Relaxed structures from a DFT study of a Ga vacancy near the interface of pseudomorphic Al0.5Ga0.5N on GaN(0001)

They can include metastable forms and reference structures, such as a clean host or a free molecule. Learned potentials proposed many of the starting structures, and made any amorphous part.

A periodic cell (Al40Ga119N160, charge +4, net moment 1 μB), relaxed in r2SCAN:
319
Lattice="12.7344 0 0 0 11.0283 0 0 0 25.6158" pbc="T T T"
N 0.011 1.825 0.732
N 3.188 1.824 0.69
N 6.373 1.825 0.739
N 9.556 1.825 0.688
N 1.596 4.584 0.69
N 4.782 4.588 0.728
N 7.964 4.582 0.692
N 11.153 4.585 0.733
N 0.007 7.339 0.687
N 3.19 7.34 0.698
N 6.368 7.338 0.68
N 9.561 7.343 0.738
N 1.608 10.092 0.711
N 4.771 10.09 0.665
N 7.967 10.099 0.736
N 11.15 10.096 0.688
Ga 1.605 0.906 1.371
Ga 4.774 0.898 1.359
Ga 7.972 0.913 1.377
Ga 11.142 0.905 1.363
Ga 0.009 3.666 1.377
Ga 3.187 3.66 1.365
Ga 6.38 3.668 1.375
Ga 9.551 3.661 1.363
Ga 1.595 6.42 1.361
Ga 4.786 6.426 1.369
Ga 7.958 6.418 1.362
Ga 11.153 6.423 1.378
Ga 0.003 9.179 1.361
Ga 3.196 9.178 1.369
Ga 6.364 9.176 1.355
Ga 9.563 9.184 1.378
N 1.596 0.908 3.311
N 4.774 0.906 3.304
N 7.961 0.913 3.316
N 11.143 0.911 3.307
N 0.005 3.669 3.315
N 3.184 3.667 3.307
N 6.368 3.67 3.314
N 9.551 3.668 3.307
N 1.595 6.427 3.303
N 4.775 6.429 3.308
N 7.956 6.427 3.306
N 11.148 6.428 3.316
N 0.003 9.182 3.304
N 3.187 9.181 3.307
N 6.364 9.182 3.301
N 9.554 9.185 3.316
Ga 0.002 1.829 3.95
Ga 6.365 1.83 3.95
Ga 9.55 7.345 3.949
Ga 7.957 10.102 3.949
Ga 3.186 1.829 3.953
Ga 9.553 1.832 3.953
Ga 1.594 4.589 3.953
Ga 4.776 4.59 3.95
Ga 7.96 4.589 3.951
Ga 11.143 4.587 3.95
Ga 0.004 7.347 3.954
Ga 3.184 7.345 3.954
Ga 6.367 7.347 3.952
Ga 1.594 10.1 3.952
Ga 4.777 10.101 3.954
Ga 11.146 10.103 3.953
N -0.001 1.834 5.902
N 3.181 1.834 5.905
N 6.36 1.835 5.902
N 9.547 1.836 5.902
N 1.589 4.595 5.903
N 4.771 4.595 5.902
N 7.955 4.593 5.901
N 11.139 4.592 5.901
N 9.546 7.349 5.9
N -0.001 7.35 5.906
N 3.18 7.351 5.906
N 6.361 7.351 5.905
N 1.591 10.105 5.905
N 4.77 10.105 5.907
N 7.952 10.105 5.902
N 11.141 10.105 5.904
Ga 1.588 0.915 6.537
Ga 4.772 0.915 6.538
Ga 7.954 0.917 6.531
Ga 11.138 0.918 6.53
Ga 3.18 3.674 6.531
Ga 6.363 3.674 6.531
Ga 9.546 3.674 6.532
Ga 12.73 3.674 6.53
Ga 1.59 6.432 6.538
Ga 4.77 6.432 6.538
Ga 7.954 6.43 6.531
Ga 11.137 6.43 6.53
Ga 3.18 9.188 6.542
Ga 6.362 9.189 6.538
Ga 9.545 9.187 6.53
Ga 12.732 9.189 6.536
N 1.584 0.917 8.503
N 4.768 0.916 8.503
N 7.949 0.922 8.492
N 11.133 0.922 8.487
N 3.176 3.677 8.489
N 6.358 3.679 8.492
N 9.54 3.679 8.489
N 12.726 3.678 8.49
N 1.587 6.437 8.501
N 4.763 6.437 8.504
N 7.949 6.435 8.489
N 11.132 6.435 8.49
N 3.176 9.192 8.511
N 6.354 9.194 8.501
N 9.54 9.191 8.49
N 12.73 9.195 8.499
Ga 3.177 1.844 9.111
Ga 6.361 1.843 9.114
Ga 9.542 1.843 9.11
Ga 12.721 1.841 9.109
Ga 1.584 4.593 9.109
Ga 4.766 4.594 9.113
Ga 7.95 4.599 9.114
Ga 11.13 4.596 9.11
Ga 3.174 7.356 9.128
Ga 6.362 7.354 9.112
Ga 9.538 7.353 9.112
Ga 12.722 7.353 9.107
Ga 1.584 10.11 9.126
Ga 4.766 10.111 9.129
Ga 7.95 10.114 9.112
Ga 11.13 10.115 9.105
N 6.355 1.849 11.085
N 9.539 1.847 11.075
N 12.715 1.843 11.076
N 3.176 1.853 11.08
N 1.582 4.596 11.076
N 4.761 4.599 11.083
N 7.946 4.604 11.081
N 11.124 4.598 11.077
N 3.168 7.364 11.125
N 6.359 7.359 11.079
N 9.53 7.357 11.081
N 12.716 7.356 11.073
N 1.584 10.112 11.122
N 4.759 10.113 11.123
N 7.943 10.118 11.082
N 11.126 10.12 11.069
Ga 1.578 0.947 11.678
Ga 4.766 0.943 11.697
Ga 7.949 0.93 11.691
Ga 11.123 0.926 11.696
Ga 3.173 3.688 11.705
Ga 6.356 3.688 11.698
Ga 9.534 3.681 11.701
Ga 12.716 3.683 11.684
Ga 1.559 6.427 11.685
Ga 4.779 6.432 11.685
Ga 7.944 6.437 11.708
Ga 11.12 6.436 11.685
Ga 3.172 9.198 11.716
Ga 6.368 9.188 11.7
Ga 9.536 9.197 11.685
Ga 12.7 9.19 11.681
N 1.605 0.976 13.65
N 4.739 0.934 13.682
N 11.094 0.911 13.678
N 7.975 0.951 13.661
N 0.006 3.704 13.653
N 3.146 3.678 13.696
N 6.38 3.716 13.674
N 9.5 3.67 13.681
N 1.522 6.407 13.671
N 7.904 6.428 13.695
N 4.805 6.451 13.66
N 11.147 6.458 13.651
N 6.341 9.174 13.687
N 9.563 9.216 13.653
N 12.662 9.177 13.665
N 3.196 9.219 13.861
Al 3.175 1.861 14.245
Al 9.537 1.854 14.242
Ga 12.702 1.861 14.25
Al 1.565 4.586 14.239
Ga 11.119 4.606 14.25
Ga 3.159 7.258 14.191
Ga 9.53 7.362 14.249
Al 12.698 7.356 14.227
Al 11.107 10.124 14.235
Ga 1.481 10.175 14.184
Al 4.84 10.167 14.204
Ga 6.369 1.868 14.26
Ga 4.768 4.608 14.283
Al 7.948 4.609 14.251
Al 6.353 7.359 14.264
Ga 7.961 10.128 14.251
N 1.542 4.578 16.146
N 12.671 7.347 16.135
Al 3.156 9.208 16.061
N 4.76 10.123 16.148
N 11.091 10.102 16.144
N 3.142 1.836 16.16
N 9.506 1.834 16.151
N 0.015 1.862 16.226
N 6.382 1.888 16.24
N 7.909 4.591 16.159
N 11.155 4.622 16.225
N 6.289 7.347 16.198
N 3.167 7.368 16.221
N 9.554 7.38 16.225
N 7.977 10.146 16.228
N 1.577 10.151 16.211
N 4.778 4.675 16.295
Ga 1.544 6.436 16.74
Ga 12.695 9.189 16.739
Al 1.582 0.94 16.752
Ga 4.762 0.946 16.763
Al 7.954 0.945 16.771
Ga 11.117 0.926 16.768
Ga 3.157 3.692 16.784
Al 6.355 3.715 16.788
Ga 9.529 3.683 16.78
Al 12.714 3.685 16.765
Ga 7.937 6.435 16.774
Al 11.116 6.439 16.764
Al 4.714 6.504 16.817
Ga 6.367 9.205 16.765
Al 9.539 9.2 16.762
N 1.631 0.941 18.668
N 4.751 0.921 18.741
N 11.099 0.896 18.746
N 7.989 0.961 18.68
N 0.012 3.683 18.674
N 6.377 3.751 18.695
N 1.317 6.276 18.666
N 7.91 6.418 18.747
N 11.144 6.453 18.673
N 6.381 9.184 18.746
N 9.581 9.204 18.669
N 12.669 9.166 18.728
N 3.148 3.653 18.766
N 9.506 3.666 18.753
N 4.681 6.589 18.876
Al 3.186 1.831 19.335
Ga 6.413 1.907 19.328
Al 9.546 1.853 19.323
Ga 12.69 1.864 19.319
Al 1.57 4.523 19.324
Al 7.959 4.605 19.334
Ga 11.128 4.601 19.32
Ga 9.545 7.359 19.32
Al 12.659 7.359 19.319
Al 11.086 10.116 19.317
Ga 8.035 10.15 19.327
Ga 4.754 4.559 19.389
Al 6.462 7.405 19.371
Ga 1.283 10.277 19.398
Al 5.114 10.297 19.426
N 3.821 7.5 19.536
N 3.674 7.433 20.802
N 3.159 1.807 21.217
N 9.53 1.808 21.212
N 1.561 4.529 21.211
N 7.939 4.567 21.222
N 6.419 7.334 21.231
N 12.688 7.33 21.204
N 1.642 10.099 21.24
N 4.79 10.114 21.204
N 11.125 10.073 21.205
N 0.042 1.82 21.272
N 6.419 1.846 21.28
N 4.83 4.558 21.312
N 11.187 4.602 21.283
N 9.596 7.371 21.276
N 8.014 10.128 21.281
Al 3.238 9.252 21.786
Al 1.614 0.934 21.886
Al 7.987 0.917 21.88
Ga 11.13 0.896 21.878
Ga 4.788 0.956 21.903
Ga 3.19 3.645 21.907
Al 6.416 3.648 21.894
Al 12.709 3.618 21.878
Ga 9.551 3.652 21.879
Al 4.957 6.34 21.863
Ga 8.012 6.403 21.898
Al 11.105 6.413 21.877
Ga 6.426 9.174 21.911
Al 9.571 9.185 21.88
Ga 12.706 9.167 21.902
Ga 1.287 6.232 21.954
N 4.821 6.443 23.713
N 3.237 9.166 23.656
N 1.643 0.914 23.752
N 4.75 0.883 23.824
N 8.006 0.93 23.759
N 11.119 0.885 23.818
N 3.159 3.636 23.831
N 9.529 3.644 23.821
N 0.048 3.678 23.752
N 6.417 3.682 23.768
N 1.566 6.395 23.801
N 7.941 6.399 23.83
N 11.193 6.442 23.752
N 6.35 9.16 23.825
N 9.6 9.2 23.758
N 12.713 9.158 23.818
Ga 0.011 1.817 24.419
Al 3.191 1.814 24.431
Ga 6.391 1.826 24.428
Al 9.557 1.826 24.422
Al 1.599 4.547 24.439
Ga 4.796 4.576 24.417
Al 7.972 4.577 24.429
Ga 11.154 4.582 24.418
Ga 3.215 7.34 24.387
Al 6.384 7.339 24.419
Ga 9.567 7.349 24.426
Al 12.719 7.349 24.437
Ga 1.615 10.089 24.398
Al 4.785 10.088 24.401
Ga 7.986 10.11 24.424
Al 11.143 10.102 24.425

A periodic cell (Al40Ga119N160, charge +2, net moment 1 μB), relaxed in r2SCAN:
319
Lattice="12.7344 0 0 0 11.0283 0 0 0 25.6158" pbc="T T T"
N 0.019 1.832 0.724
N 3.195 1.83 0.685
N 6.381 1.83 0.737
N 9.564 1.829 0.685
N 1.606 4.597 0.656
N 4.791 4.591 0.725
N 7.973 4.585 0.69
N 11.161 4.589 0.722
N 0.025 7.339 0.653
N 3.202 7.346 0.705
N 6.381 7.343 0.684
N 9.573 7.347 0.731
N 1.616 10.098 0.709
N 4.782 10.097 0.672
N 7.977 10.104 0.737
N 11.16 10.1 0.682
Ga 4.781 0.906 1.348
Ga 11.153 0.909 1.346
Ga 0.024 3.676 1.347
Ga 3.188 3.67 1.339
Ga 9.563 3.666 1.347
Ga 1.605 6.424 1.338
Ga 7.972 6.423 1.348
Ga 11.172 6.43 1.349
Ga 0.014 9.174 1.334
Ga 6.374 9.18 1.346
Ga 1.611 0.911 1.354
Ga 7.98 0.917 1.366
Ga 6.386 3.673 1.362
Ga 4.795 6.43 1.356
Ga 3.204 9.182 1.356
Ga 9.574 9.186 1.362
N 1.601 0.912 3.303
N 4.779 0.911 3.3
N 7.968 0.916 3.313
N 11.15 0.913 3.299
N 0.013 3.673 3.299
N 3.188 3.671 3.294
N 6.374 3.673 3.31
N 9.558 3.671 3.3
N 1.6 6.429 3.292
N 4.783 6.431 3.304
N 7.965 6.429 3.301
N 11.157 6.431 3.3
N 0.009 9.183 3.29
N 3.193 9.185 3.304
N 6.371 9.185 3.3
N 9.561 9.188 3.31
Ga 0.008 1.834 3.934
Ga 3.19 1.834 3.939
Ga 6.371 1.833 3.941
Ga 9.56 1.835 3.942
Ga 1.6 4.593 3.938
Ga 4.779 4.591 3.937
Ga 7.967 4.591 3.941
Ga 11.151 4.591 3.933
Ga 0.011 7.349 3.939
Ga 3.19 7.347 3.94
Ga 6.374 7.349 3.943
Ga 9.559 7.347 3.935
Ga 1.598 10.102 3.938
Ga 4.782 10.104 3.945
Ga 7.964 10.104 3.94
Ga 11.154 10.105 3.939
N 0.002 1.836 5.892
N 3.184 1.836 5.897
N 6.364 1.836 5.898
N 9.55 1.837 5.896
N 1.592 4.596 5.894
N 4.774 4.596 5.895
N 7.958 4.594 5.895
N 11.142 4.593 5.89
N 9.55 7.35 5.892
N 0.002 7.351 5.896
N 3.183 7.352 5.897
N 6.365 7.352 5.9
N 1.593 10.106 5.896
N 4.773 10.107 5.901
N 7.956 10.107 5.897
N 11.145 10.107 5.895
Ga 1.591 0.916 6.529
Ga 4.774 0.916 6.533
Ga 7.957 0.918 6.527
Ga 11.142 0.918 6.523
Ga 3.183 3.675 6.525
Ga 6.365 3.675 6.526
Ga 9.55 3.676 6.525
Ga 12.733 3.675 6.522
Ga 1.593 6.433 6.53
Ga 4.772 6.432 6.531
Ga 7.958 6.431 6.526
Ga 11.141 6.431 6.523
Ga 0.001 9.19 6.529
Ga 3.182 9.189 6.534
Ga 6.364 9.19 6.533
Ga 9.549 9.188 6.524
N 1.584 0.917 8.495
N 4.767 0.916 8.498
N 7.949 0.921 8.488
N 11.132 0.922 8.481
N 3.176 3.677 8.483
N 6.358 3.678 8.488
N 9.54 3.679 8.484
N 12.725 3.678 8.483
N 1.587 6.436 8.493
N 4.763 6.436 8.497
N 7.949 6.434 8.485
N 11.131 6.434 8.483
N 3.175 9.191 8.502
N 6.354 9.193 8.496
N 9.54 9.191 8.485
N 12.729 9.194 8.492
Ga 3.176 1.843 9.113
Ga 6.359 1.842 9.117
Ga 9.542 1.842 9.111
Ga 12.721 1.84 9.109
Ga 1.584 4.593 9.109
Ga 4.765 4.594 9.115
Ga 7.95 4.598 9.116
Ga 11.13 4.596 9.111
Ga 3.173 7.356 9.129
Ga 6.361 7.353 9.114
Ga 9.538 7.352 9.113
Ga 12.722 7.352 9.107
Ga 1.585 10.109 9.127
Ga 4.765 10.109 9.13
Ga 7.949 10.112 9.114
Ga 11.131 10.114 9.106
N 6.351 1.847 11.083
N 9.535 1.845 11.072
N 12.712 1.841 11.072
N 3.172 1.85 11.076
N 1.579 4.594 11.07
N 4.757 4.598 11.08
N 7.942 4.602 11.08
N 11.121 4.596 11.074
N 3.164 7.362 11.113
N 6.354 7.356 11.076
N 9.526 7.354 11.078
N 12.714 7.354 11.067
N 1.581 10.109 11.113
N 4.755 10.11 11.116
N 7.939 10.115 11.08
N 11.123 10.117 11.066
Ga 1.575 0.942 11.684
Ga 4.761 0.938 11.705
Ga 7.945 0.928 11.699
Ga 11.12 0.924 11.703
Ga 3.169 3.686 11.716
Ga 6.35 3.687 11.709
Ga 9.53 3.68 11.71
Ga 12.714 3.682 11.693
Ga 1.558 6.426 11.695
Ga 4.77 6.431 11.696
Ga 7.939 6.435 11.718
Ga 11.119 6.434 11.694
Ga 3.168 9.193 11.734
Ga 6.362 9.185 11.709
Ga 9.533 9.194 11.693
Ga 12.699 9.186 11.69
N 1.599 0.97 13.648
N 4.732 0.926 13.683
N 7.967 0.948 13.663
N 11.086 0.908 13.677
N 0.001 3.701 13.65
N 3.14 3.674 13.695
N 6.37 3.712 13.678
N 9.492 3.667 13.684
N 1.517 6.403 13.665
N 4.794 6.448 13.659
N 7.894 6.425 13.698
N 11.141 6.456 13.651
N 6.331 9.169 13.69
N 9.556 9.212 13.653
N 12.658 9.173 13.664
N 3.189 9.212 13.825
Ga 3.148 7.253 14.23
Al 11.103 10.118 14.247
Ga 1.484 10.165 14.199
Al 4.822 10.155 14.218
Al 3.167 1.857 14.258
Ga 6.358 1.864 14.276
Al 9.53 1.851 14.255
Ga 12.698 1.859 14.263
Al 1.559 4.588 14.262
Ga 4.757 4.61 14.307
Al 7.938 4.606 14.268
Ga 11.116 4.604 14.267
Al 12.698 7.349 14.251
Al 6.338 7.351 14.286
Ga 9.524 7.357 14.267
Ga 7.952 10.123 14.265
N 1.534 4.57 16.146
N 12.662 7.342 16.137
Al 3.144 9.192 16.123
N 11.08 10.097 16.146
N 3.134 1.825 16.162
N 9.496 1.83 16.156
N 0.007 1.854 16.227
N 6.368 1.883 16.249
N 7.896 4.587 16.169
N 11.147 4.618 16.23
N 6.269 7.338 16.21
N 3.155 7.361 16.223
N 9.54 7.375 16.23
N 1.57 10.145 16.209
N 4.747 10.112 16.152
N 7.966 10.143 16.232
N 4.766 4.677 16.303
Al 1.573 0.933 16.769
Ga 4.748 0.936 16.787
Al 7.944 0.942 16.79
Ga 11.11 0.919 16.787
Ga 3.139 3.69 16.807
Al 6.337 3.715 16.813
Ga 9.521 3.683 16.8
Al 12.714 3.683 16.789
Ga 7.921 6.434 16.805
Al 11.114 6.44 16.792
Ga 6.358 9.193 16.788
Al 9.53 9.195 16.78
Ga 12.685 9.173 16.76
Ga 1.524 6.421 16.87
Al 4.684 6.506 16.884
N 1.624 0.916 18.676
N 7.976 0.96 18.691
N 6.351 3.747 18.712
N 12.733 3.651 18.682
N 1.39 6.311 18.726
N 11.114 6.458 18.685
N 9.566 9.202 18.678
N 12.656 9.158 18.729
N 4.732 0.88 18.756
N 11.086 0.884 18.755
N 3.131 3.635 18.766
N 9.492 3.664 18.761
N 7.883 6.419 18.766
N 6.377 9.18 18.754
N 4.669 6.603 18.927
Al 3.171 1.827 19.342
Ga 6.385 1.895 19.34
Al 9.539 1.851 19.331
Ga 12.687 1.858 19.333
Al 1.55 4.594 19.298
Al 7.94 4.604 19.344
Ga 11.138 4.606 19.318
Ga 9.535 7.349 19.337
Al 12.721 7.3 19.299
Ga 8.017 10.144 19.338
Al 11.084 10.099 19.324
Ga 4.706 4.603 19.394
Al 6.401 7.39 19.392
Ga 1.285 10.244 19.412
Al 5.051 10.224 19.439
N 3.773 7.57 19.611
N 3.457 7.361 21.007
N 3.164 1.801 21.223
N 9.53 1.81 21.22
N 1.575 4.537 21.2
N 7.94 4.568 21.232
N 12.721 7.327 21.199
N 4.79 10.103 21.232
N 11.128 10.077 21.212
N 0.049 1.829 21.285
N 6.415 1.848 21.291
N 4.83 4.577 21.323
N 11.19 4.602 21.281
N 6.408 7.334 21.256
N 9.61 7.367 21.293
N 1.657 10.097 21.254
N 8.016 10.128 21.293
Ga 1.605 6.392 21.73
Al 3.248 9.183 21.799
Al 1.619 0.927 21.882
Ga 4.784 0.943 21.9
Al 7.987 0.92 21.879
Ga 11.142 0.903 21.874
Al 0.014 3.665 21.86
Ga 3.181 3.657 21.88
Al 6.404 3.662 21.887
Ga 9.563 3.663 21.87
Al 4.896 6.383 21.868
Ga 8.009 6.411 21.895
Al 11.17 6.419 21.859
Ga 12.719 9.145 21.878
Ga 6.421 9.169 21.914
Al 9.579 9.182 21.878
N 0.057 3.686 23.747
N 1.611 6.417 23.718
N 4.838 6.447 23.739
N 11.207 6.444 23.748
N 3.246 9.181 23.685
N 1.649 0.92 23.754
N 4.758 0.889 23.831
N 8.012 0.933 23.764
N 11.126 0.89 23.821
N 3.169 3.64 23.822
N 9.537 3.647 23.822
N 6.426 3.685 23.77
N 7.954 6.403 23.837
N 6.359 9.165 23.838
N 9.609 9.204 23.762
N 12.723 9.164 23.81
Ga 0.022 1.833 24.398
Al 3.195 1.826 24.416
Ga 6.395 1.832 24.416
Al 9.567 1.83 24.41
Al 1.612 4.592 24.374
Ga 4.8 4.583 24.4
Al 7.98 4.582 24.417
Ga 11.169 4.589 24.395
Al 0.034 7.335 24.371
Ga 3.215 7.339 24.379
Al 6.393 7.339 24.414
Ga 9.588 7.347 24.407
Ga 1.625 10.091 24.384
Al 4.789 10.092 24.398
Ga 7.994 10.111 24.416
Al 11.159 10.101 24.41

A periodic cell (Al40Ga119N160, charge +1), relaxed in r2SCAN:
319
Lattice="12.7344 0 0 0 11.0283 0 0 0 25.6158" pbc="T T T"
N 1.608 4.609 0.644
N 0.03 7.347 0.645
N 0.02 1.842 0.721
N 3.195 1.84 0.681
N 6.384 1.84 0.733
N 9.566 1.837 0.683
N 4.794 4.6 0.719
N 7.974 4.592 0.687
N 11.162 4.597 0.719
N 3.205 7.354 0.708
N 6.385 7.351 0.685
N 9.577 7.355 0.73
N 1.614 10.109 0.717
N 4.787 10.108 0.679
N 7.98 10.113 0.737
N 11.162 10.108 0.681
Ga 1.612 0.922 1.349
Ga 4.783 0.917 1.341
Ga 11.155 0.918 1.339
Ga 0.028 3.687 1.336
Ga 3.189 3.681 1.327
Ga 9.565 3.674 1.34
Ga 1.607 6.432 1.33
Ga 4.797 6.437 1.349
Ga 7.975 6.429 1.341
Ga 11.176 6.438 1.339
Ga 0.015 9.18 1.328
Ga 6.378 9.188 1.341
Ga 7.981 0.926 1.359
Ga 6.386 3.681 1.354
Ga 3.205 9.191 1.35
Ga 9.576 9.194 1.357
N 1.603 0.919 3.301
N 4.781 0.918 3.298
N 7.969 0.922 3.31
N 11.151 0.919 3.296
N 0.015 3.68 3.293
N 3.189 3.678 3.288
N 6.376 3.679 3.306
N 9.56 3.677 3.296
N 1.601 6.434 3.288
N 4.785 6.436 3.302
N 7.967 6.434 3.298
N 11.159 6.437 3.295
N 0.01 9.187 3.288
N 3.195 9.191 3.301
N 6.373 9.191 3.298
N 9.563 9.193 3.307
Ga 0.009 1.841 3.929
Ga 3.192 1.841 3.933
Ga 6.373 1.839 3.935
Ga 9.561 1.84 3.937
Ga 1.602 4.598 3.933
Ga 4.781 4.596 3.931
Ga 7.969 4.596 3.936
Ga 11.154 4.597 3.926
Ga 0.012 7.353 3.934
Ga 3.192 7.353 3.933
Ga 6.377 7.354 3.937
Ga 9.562 7.352 3.93
Ga 1.599 10.108 3.931
Ga 4.784 10.111 3.939
Ga 7.966 10.11 3.935
Ga 11.155 10.11 3.934
N 0.002 1.839 5.888
N 3.185 1.839 5.892
N 6.366 1.839 5.894
N 9.552 1.839 5.893
N 1.593 4.598 5.89
N 4.775 4.597 5.89
N 7.96 4.596 5.892
N 11.144 4.596 5.886
N 0.003 7.354 5.892
N 3.184 7.354 5.892
N 6.367 7.354 5.895
N 9.552 7.352 5.888
N 1.593 10.11 5.891
N 4.775 10.11 5.896
N 7.958 10.11 5.894
N 11.146 10.11 5.892
Ga 1.592 0.919 6.524
Ga 4.775 0.92 6.528
Ga 7.958 0.92 6.525
Ga 11.143 0.921 6.521
Ga 0 3.678 6.521
Ga 3.184 3.678 6.523
Ga 6.366 3.678 6.524
Ga 9.551 3.678 6.523
Ga 1.593 6.434 6.526
Ga 4.774 6.434 6.527
Ga 7.96 6.434 6.523
Ga 11.142 6.433 6.521
Ga 0.002 9.192 6.525
Ga 3.183 9.191 6.528
Ga 6.366 9.192 6.528
Ga 9.551 9.19 6.521
N 1.585 0.918 8.489
N 4.768 0.917 8.49
N 7.95 0.921 8.486
N 11.134 0.921 8.479
N 3.177 3.676 8.48
N 6.358 3.677 8.485
N 9.541 3.678 8.481
N 12.726 3.677 8.481
N 1.586 6.434 8.486
N 4.765 6.434 8.49
N 7.95 6.433 8.481
N 11.133 6.433 8.481
N 3.176 9.191 8.493
N 6.357 9.192 8.489
N 9.541 9.19 8.483
N 12.729 9.193 8.486
Ga 3.177 1.842 9.113
Ga 6.359 1.841 9.117
Ga 9.543 1.841 9.112
Ga 12.723 1.839 9.11
Ga 1.585 4.593 9.111
Ga 4.766 4.594 9.116
Ga 7.95 4.596 9.116
Ga 11.131 4.595 9.112
Ga 3.174 7.354 9.123
Ga 6.361 7.352 9.113
Ga 9.539 7.351 9.113
Ga 12.724 7.352 9.107
Ga 1.584 10.109 9.122
Ga 4.767 10.109 9.123
Ga 7.95 10.111 9.114
Ga 11.133 10.112 9.107
N 3.173 1.845 11.074
N 6.349 1.842 11.081
N 9.535 1.841 11.072
N 12.714 1.837 11.072
N 1.58 4.59 11.069
N 4.758 4.593 11.078
N 7.941 4.597 11.077
N 11.122 4.593 11.073
N 3.164 7.355 11.097
N 6.354 7.352 11.072
N 9.527 7.35 11.075
N 12.715 7.351 11.065
N 1.579 10.107 11.097
N 4.758 10.108 11.097
N 7.94 10.112 11.078
N 11.125 10.113 11.065
Ga 1.576 0.933 11.69
Ga 4.76 0.928 11.71
Ga 7.943 0.924 11.703
Ga 11.121 0.92 11.707
Ga 3.169 3.68 11.721
Ga 6.349 3.681 11.714
Ga 9.53 3.677 11.714
Ga 12.715 3.678 11.697
Ga 1.563 6.424 11.699
Ga 4.767 6.428 11.697
Ga 7.939 6.431 11.719
Ga 11.12 6.431 11.697
Ga 3.169 9.189 11.722
Ga 6.358 9.183 11.71
Ga 9.534 9.19 11.695
Ga 12.705 9.185 11.695
N 4.728 0.909 13.684
N 7.963 0.944 13.663
N 11.086 0.902 13.677
N 1.602 0.955 13.652
N 0.003 3.694 13.652
N 3.14 3.663 13.695
N 6.368 3.701 13.679
N 9.492 3.662 13.684
N 1.522 6.4 13.665
N 4.788 6.446 13.655
N 7.896 6.416 13.692
N 11.143 6.45 13.651
N 3.19 9.205 13.749
N 6.327 9.165 13.684
N 9.557 9.207 13.651
N 12.666 9.169 13.667
Ga 3.148 7.279 14.234
Ga 1.514 10.141 14.21
Al 4.799 10.13 14.226
Al 3.169 1.844 14.269
Al 9.527 1.844 14.261
Ga 12.702 1.848 14.268
Ga 6.348 1.85 14.29
Al 1.563 4.584 14.267
Ga 4.755 4.608 14.313
Al 7.934 4.597 14.275
Ga 11.117 4.597 14.273
Al 6.338 7.346 14.282
Al 12.701 7.343 14.256
Ga 9.523 7.351 14.273
Ga 7.949 10.117 14.267
Al 11.107 10.112 14.251
N 1.535 4.559 16.148
N 12.662 7.335 16.14
N 11.081 10.091 16.148
N 0.006 1.845 16.228
N 3.136 1.808 16.17
N 9.492 1.823 16.158
N 7.889 4.576 16.173
N 11.145 4.61 16.231
N 6.276 7.331 16.189
N 3.15 7.354 16.218
N 9.538 7.369 16.231
N 1.576 10.133 16.217
N 4.74 10.082 16.154
N 7.97 10.139 16.226
N 6.355 1.863 16.259
N 4.766 4.668 16.297
Al 3.143 9.176 16.288
Al 1.572 0.927 16.783
Ga 4.74 0.897 16.831
Al 7.938 0.934 16.8
Ga 11.106 0.914 16.795
Ga 3.144 3.676 16.814
Al 6.328 3.699 16.826
Ga 9.515 3.676 16.806
Al 12.714 3.675 16.795
Ga 7.912 6.427 16.818
Al 11.112 6.434 16.797
Ga 6.372 9.179 16.799
Al 9.53 9.19 16.79
Ga 12.682 9.165 16.772
Ga 1.525 6.409 16.882
Al 4.691 6.506 16.885
N 1.613 0.904 18.685
N 7.97 0.959 18.695
N 12.729 3.64 18.685
N 6.329 3.722 18.722
N 1.38 6.299 18.733
N 11.109 6.455 18.686
N 6.414 9.17 18.741
N 9.57 9.204 18.684
N 12.664 9.157 18.733
N 4.699 0.75 18.787
N 11.08 0.883 18.758
N 3.135 3.616 18.769
N 9.488 3.66 18.763
N 7.883 6.41 18.773
N 4.705 6.641 18.849
Al 3.182 1.791 19.344
Ga 6.337 1.828 19.342
Al 9.528 1.847 19.333
Ga 12.691 1.842 19.337
Al 1.551 4.582 19.298
Al 7.924 4.593 19.344
Ga 11.135 4.603 19.318
Ga 9.526 7.347 19.338
Al 12.717 7.299 19.298
Ga 7.994 10.141 19.339
Al 11.091 10.099 19.328
Ga 4.691 4.648 19.378
Al 6.374 7.392 19.399
Al 4.888 9.926 19.448
Ga 1.356 10.194 19.404
N 4.057 7.836 19.667
N 3.479 7.462 21.027
N 3.165 1.809 21.228
N 9.529 1.817 21.223
N 1.579 4.555 21.198
N 7.941 4.572 21.233
N 12.717 7.341 21.195
N 11.127 10.087 21.217
N 0.046 1.843 21.291
N 6.409 1.859 21.294
N 4.821 4.619 21.314
N 11.19 4.609 21.281
N 6.431 7.339 21.27
N 9.616 7.373 21.297
N 1.653 10.111 21.275
N 4.792 10.11 21.276
N 8.018 10.136 21.298
Ga 1.658 6.447 21.653
Al 3.249 9.209 21.848
Al 1.617 0.937 21.879
Ga 4.788 0.934 21.885
Al 7.98 0.928 21.874
Ga 11.142 0.912 21.872
Al 0.021 3.683 21.854
Ga 3.184 3.672 21.864
Al 6.392 3.679 21.87
Ga 9.561 3.67 21.865
Al 4.887 6.437 21.86
Ga 8.014 6.417 21.892
Al 11.178 6.429 21.854
Ga 6.418 9.18 21.915
Al 9.577 9.19 21.874
Ga 12.722 9.158 21.873
N 0.059 3.699 23.744
N 1.622 6.434 23.694
N 4.841 6.462 23.743
N 11.211 6.454 23.747
N 3.241 9.202 23.727
N 1.649 0.934 23.757
N 4.759 0.901 23.832
N 8.013 0.943 23.764
N 11.127 0.9 23.823
N 3.173 3.652 23.814
N 6.424 3.698 23.762
N 9.539 3.656 23.822
N 7.961 6.41 23.842
N 6.364 9.174 23.849
N 9.611 9.213 23.763
N 12.724 9.175 23.811
Ga 0.024 1.847 24.391
Al 3.199 1.839 24.406
Ga 6.392 1.844 24.404
Al 9.567 1.839 24.404
Al 1.617 4.614 24.351
Ga 4.801 4.599 24.386
Al 7.98 4.59 24.409
Ga 11.171 4.599 24.386
Al 0.046 7.342 24.354
Ga 3.214 7.349 24.376
Al 6.397 7.349 24.41
Ga 9.593 7.355 24.4
Ga 1.62 10.107 24.389
Al 4.794 10.108 24.402
Ga 7.995 10.12 24.41
Al 11.161 10.11 24.404
